Relaxed structures: P42/mnm Bi2MgO6(110) on Fm-3m CaF2(110)

1 cell of Bi2MgO6(110) on 3 of CaF2(110), with [1-10] along [1-1-2]; the film is strained by −2.6% and −3.7% in the plane and +1.5% along its normal. The learned potential PET-MAD placed the film on the substrate, for up to three pairs of terminations. DFT then relaxed up to 6 Å on each side of the interface, with the rest of the substrate held and the rest of the film rigid, and the same atoms of each slab alone.

The interface (28 Bi, 30 Ca, 60 F, 14 Mg and 84 O atoms), relaxed in r2SCAN+rVV10:
216
Lattice="3.8374 5.4269 0 -7.6747 5.4269 0 0 0 56" pbc="T T F"
F 0.003 1.426 6.59
F -3.834 4 6.598
F 0.003 4 6.598
F -3.835 6.853 6.59
F 0.003 6.853 6.59
F -3.834 9.427 6.598
Ca -1.916 2.713 6.778
Ca -5.753 8.14 6.778
Ca -1.916 8.14 6.778
Ca -7.673 5.427 8.449
Ca -3.836 5.427 8.449
Ca 0.001 5.427 8.449
F -5.754 4.078 8.554
F -1.916 4.078 8.554
F 1.921 4.078 8.554
F -5.754 6.775 8.553
F -1.917 6.775 8.553
F 1.921 6.775 8.553
F 0.001 1.355 10.436
F -3.836 4.071 10.437
F 0.001 4.071 10.437
F -3.836 6.782 10.436
F 0.001 6.782 10.436
F -3.836 9.498 10.437
Ca -1.918 2.713 10.472
Ca 1.919 2.713 10.472
Ca -1.918 8.14 10.472
Ca 0 0 12.366
F -1.919 1.357 12.366
F -5.756 4.07 12.366
F -1.919 4.07 12.366
F 1.919 4.07 12.366
Ca -3.837 5.427 12.366
Ca 0 5.427 12.366
F -5.756 6.784 12.366
F -1.919 6.784 12.366
F 0 1.357 14.285
Ca -1.919 2.713 14.285
Ca 1.919 2.713 14.285
F -3.837 4.07 14.285
F 0 4.07 14.285
F -3.837 6.784 14.285
F 0 6.784 14.285
Ca -1.919 8.14 14.285
F -3.837 9.497 14.285
Ca 0 0 16.203
F -1.919 1.357 16.203
F -5.756 4.07 16.203
F -1.919 4.07 16.203
F 1.919 4.07 16.203
Ca -3.837 5.427 16.203
Ca 0 5.427 16.203
F -5.756 6.784 16.203
F -1.919 6.784 16.203
F 0 1.357 18.122
Ca -1.919 2.713 18.122
Ca 1.919 2.713 18.122
F -3.837 4.07 18.122
F 0 4.07 18.122
F -3.837 6.784 18.122
F 0 6.784 18.122
Ca -1.919 8.14 18.122
F -3.837 9.497 18.122
Ca -0.039 0.027 20.027
F -5.804 4.113 20
F 1.898 4.075 19.989
Ca -3.784 5.41 20.033
F -5.701 6.766 20.026
F -1.892 6.789 19.991
F -1.842 4.027 20.102
Ca -0.015 5.409 20.091
F 1.832 6.779 20.096
F -3.847 4.013 21.828
F 0.01 1.426 21.866
Ca -5.704 8.102 21.857
Ca -1.966 8.259 21.869
F -3.947 9.54 21.949
F -3.655 6.754 21.976
Ca -1.962 2.62 22.064
F 0.192 4.085 22.132
F -0.262 6.78 22.133
F 1.864 6.116 23.546
F -1.986 4.255 23.61
F -5.67 6.863 23.633
F -5.743 4.106 23.653
Ca -7.475 5.512 23.846
Ca -3.943 5.391 23.877
Ca -0.19 5.438 23.922
F -1.914 6.733 24.851
F -4.448 9.083 25.02
O -1.15 2.311 25.683
O -3.832 4.215 25.809
O -6.479 5.777 25.915
O -1.185 4.904 26.772
O -3.938 6.753 26.821
O 1.237 3.224 26.921
Bi -2.507 3.265 26.941
O 0.189 6.935 26.861
Bi 0.109 1.484 27.133
Bi -1.867 6.823 27.07
Bi -4.4 8.787 27.099
Mg -5.055 5.069 27.161
O -2.327 8.823 27.15
O 2.643 5.284 27.315
Mg 0.702 5.077 27.392
O -1.217 2.464 28.436
O -3.678 4.215 28.472
O -6.243 6.047 28.543
O -1.875 6.786 29.18
O -4.436 8.606 29.217
O 0.64 5.005 29.291
O 3.128 5.837 30.539
O 0.626 7.581 30.545
Mg -1.222 2.336 30.554
O 0.758 2.51 30.637
Bi -3.755 4.135 30.564
Bi 2.002 4.131 30.613
Bi -6.327 5.97 30.605
Bi -0.604 5.951 30.639
Mg -3.131 7.757 30.559
O -1.984 9.377 30.552
O -1.72 4.247 30.691
O -4.263 6.137 30.655
O -1.877 6.859 31.944
O -4.382 8.675 31.942
O 0.708 5.053 31.966
O -1.215 2.337 32.682
O -3.8 4.141 32.705
O -6.301 5.961 32.704
Bi 0.074 1.426 34.056
O 1.216 3.126 34.054
Bi -2.501 3.25 34.057
O -1.275 4.893 34.056
Mg -5.051 5.052 34.057
Mg 0.707 5.052 34.055
O 2.689 5.208 34.056
O -3.908 6.672 34.053
Bi -1.842 6.853 34.057
O 0.196 6.976 34.062
Bi -4.419 8.675 34.056
O -2.355 8.855 34.056
O -1.21 2.34 35.431
O -3.796 4.146 35.409
O -6.3 5.961 35.407
O 0.704 5.051 36.146
O -1.881 6.855 36.17
O -4.383 8.675 36.169
Mg -1.212 2.339 37.52
O 0.77 2.494 37.521
Bi -3.761 4.139 37.522
Bi 1.993 4.139 37.52
O -1.722 4.263 37.526
O 3.135 5.839 37.519
Bi -6.337 5.961 37.52
Bi -0.582 5.964 37.522
O -4.273 6.142 37.521
O 0.643 7.607 37.521
Mg -3.132 7.766 37.522
O -1.989 9.385 37.517
O 0.708 5.053 38.896
O -1.877 6.859 38.874
O -4.382 8.675 38.872
O -1.215 2.337 39.611
O -3.8 4.141 39.635
O -6.301 5.961 39.634
Bi 0.074 1.426 40.985
O 1.216 3.126 40.983
Bi -2.501 3.25 40.987
O -1.275 4.893 40.986
Mg -5.051 5.052 40.987
Mg 0.707 5.052 40.985
O 2.689 5.208 40.986
O -3.908 6.672 40.982
Bi -1.842 6.853 40.987
O 0.196 6.976 40.991
Bi -4.419 8.675 40.985
O -2.355 8.855 40.986
O -3.796 4.146 42.339
O -6.3 5.961 42.337
O -1.21 2.34 42.361
O 0.704 5.051 43.076
O -1.881 6.855 43.1
O -4.383 8.675 43.098
Bi 1.998 4.155 44.401
O 3.121 5.855 44.388
Bi -0.57 5.97 44.4
O 0.658 7.595 44.388
Mg -3.128 7.772 44.386
O -1.983 9.384 44.363
Mg -1.21 2.343 44.528
Bi -3.765 4.134 44.483
Bi -6.343 5.954 44.48
O -4.272 6.154 44.527
O 0.782 2.52 44.564
O -1.704 4.277 44.571
O 0.762 5.13 45.788
O -1.831 6.972 45.762
O -4.309 8.728 45.763
O -3.862 4.019 46.583
O -6.415 5.829 46.581
O -1.315 2.193 46.681
O 1.197 3.142 47.827
O -1.259 4.885 47.848
Mg 0.711 5.057 47.761
Bi -1.834 6.833 47.783
Bi -4.45 8.664 47.783
Mg -5.077 5.016 48.026
Bi 0.064 1.389 48.09
Bi -2.53 3.229 48.092
O -3.898 6.668 48.06
O 2.638 5.118 48.312
O 0.135 6.894 48.307
O -2.411 8.792 48.309
O -3.738 4.238 49.279
O -6.239 6.043 49.275
O -1.166 2.403 49.396

The strained slab of P42/mnm Bi2MgO6(110) alone (28 Bi, 14 Mg and 84 O atoms), relaxed in r2SCAN+rVV10:
126
Lattice="3.8374 5.4269 0 -7.6747 5.4269 0 0 0 38.4" pbc="T T F"
O -1.139 2.44 7.303
O -3.68 4.347 7.462
O -6.168 6.108 7.463
O 2.66 5.122 8.377
O 0.124 6.916 8.377
O -2.407 8.788 8.434
Bi 0.085 1.406 8.603
Bi -2.522 3.249 8.603
Mg -5.072 5.018 8.72
O -3.899 6.675 8.794
Bi -1.834 6.823 8.939
Bi -4.451 8.671 8.938
O 1.196 3.159 8.982
O -1.24 4.882 8.982
Mg 0.734 5.088 8.953
O -1.335 2.163 10.014
O -3.87 3.996 10.154
O -6.437 5.811 10.154
O 0.779 5.153 10.936
O -1.813 6.989 10.964
O -4.299 8.748 10.963
Mg -1.209 2.341 12.145
O 0.786 2.523 12.172
Bi -3.767 4.13 12.232
O -1.702 4.28 12.172
Bi -6.345 5.952 12.232
O -4.269 6.155 12.201
Bi 2.003 4.158 12.315
Bi -0.567 5.974 12.316
Mg -3.123 7.774 12.333
O 3.123 5.861 12.362
O 0.663 7.597 12.361
O -1.982 9.387 12.384
O 0.709 5.052 13.646
O -1.876 6.858 13.624
O -4.381 8.674 13.622
O -1.214 2.336 14.361
O -3.8 4.14 14.385
O -6.301 5.96 14.383
Bi 0.074 1.424 15.735
O 1.217 3.125 15.733
Bi -2.5 3.249 15.736
O -1.275 4.892 15.736
Mg -5.05 5.051 15.736
Mg 0.707 5.051 15.735
O 2.689 5.207 15.736
O -3.907 6.67 15.732
Bi -1.842 6.851 15.737
O 0.197 6.975 15.741
Bi -4.418 8.674 15.735
O -2.354 8.854 15.736
O -1.21 2.339 17.11
O -3.795 4.144 17.088
O -6.3 5.96 17.087
O 0.704 5.049 17.826
O -1.881 6.854 17.849
O -4.382 8.674 17.848
Mg -1.211 2.338 19.2
O 0.77 2.493 19.2
Bi -3.761 4.138 19.202
Bi 1.993 4.138 19.2
O -1.722 4.262 19.206
O 3.136 5.838 19.198
Bi -6.337 5.96 19.2
Bi -0.582 5.962 19.201
O -4.273 6.14 19.2
O 0.644 7.605 19.2
Mg -3.132 7.764 19.201
O -1.988 9.384 19.197
O 0.709 5.052 20.575
O -1.876 6.858 20.553
O -4.381 8.674 20.551
O -1.214 2.336 21.291
O -3.8 4.14 21.314
O -6.301 5.96 21.313
Bi 0.074 1.424 22.665
O 1.217 3.125 22.663
Bi -2.5 3.249 22.666
O -1.275 4.892 22.665
Mg -5.05 5.051 22.666
Mg 0.707 5.051 22.665
O 2.689 5.207 22.665
O -3.907 6.67 22.662
Bi -1.842 6.851 22.666
O 0.197 6.975 22.671
Bi -4.418 8.674 22.665
O -2.354 8.854 22.665
O -1.21 2.339 24.04
O -3.795 4.144 24.018
O -6.3 5.96 24.016
O 0.704 5.049 24.756
O -1.881 6.854 24.779
O -4.382 8.674 24.778
O -1.983 9.383 26.042
Bi 1.998 4.153 26.08
O 3.121 5.854 26.067
Bi -0.57 5.969 26.08
O 0.658 7.594 26.067
Mg -3.127 7.771 26.065
Mg -1.209 2.342 26.208
O 0.782 2.519 26.243
Bi -3.764 4.133 26.162
Bi -6.343 5.953 26.16
O -4.271 6.153 26.207
O -1.703 4.275 26.251
O -1.83 6.97 27.441
O -4.309 8.727 27.442
O 0.762 5.129 27.468
O -3.862 4.018 28.262
O -6.414 5.828 28.261
O -1.315 2.192 28.36
Mg 0.711 5.056 29.441
O 1.198 3.14 29.507
O -1.259 4.884 29.527
Bi -1.834 6.832 29.462
Bi -4.449 8.663 29.463
Mg -5.077 5.015 29.705
O -3.897 6.667 29.739
Bi 0.065 1.387 29.77
Bi -2.53 3.228 29.772
O 2.638 5.117 29.992
O 0.135 6.893 29.986
O -2.41 8.791 29.989
O -3.737 4.237 30.958
O -6.239 6.042 30.954
O -1.165 2.402 31.076
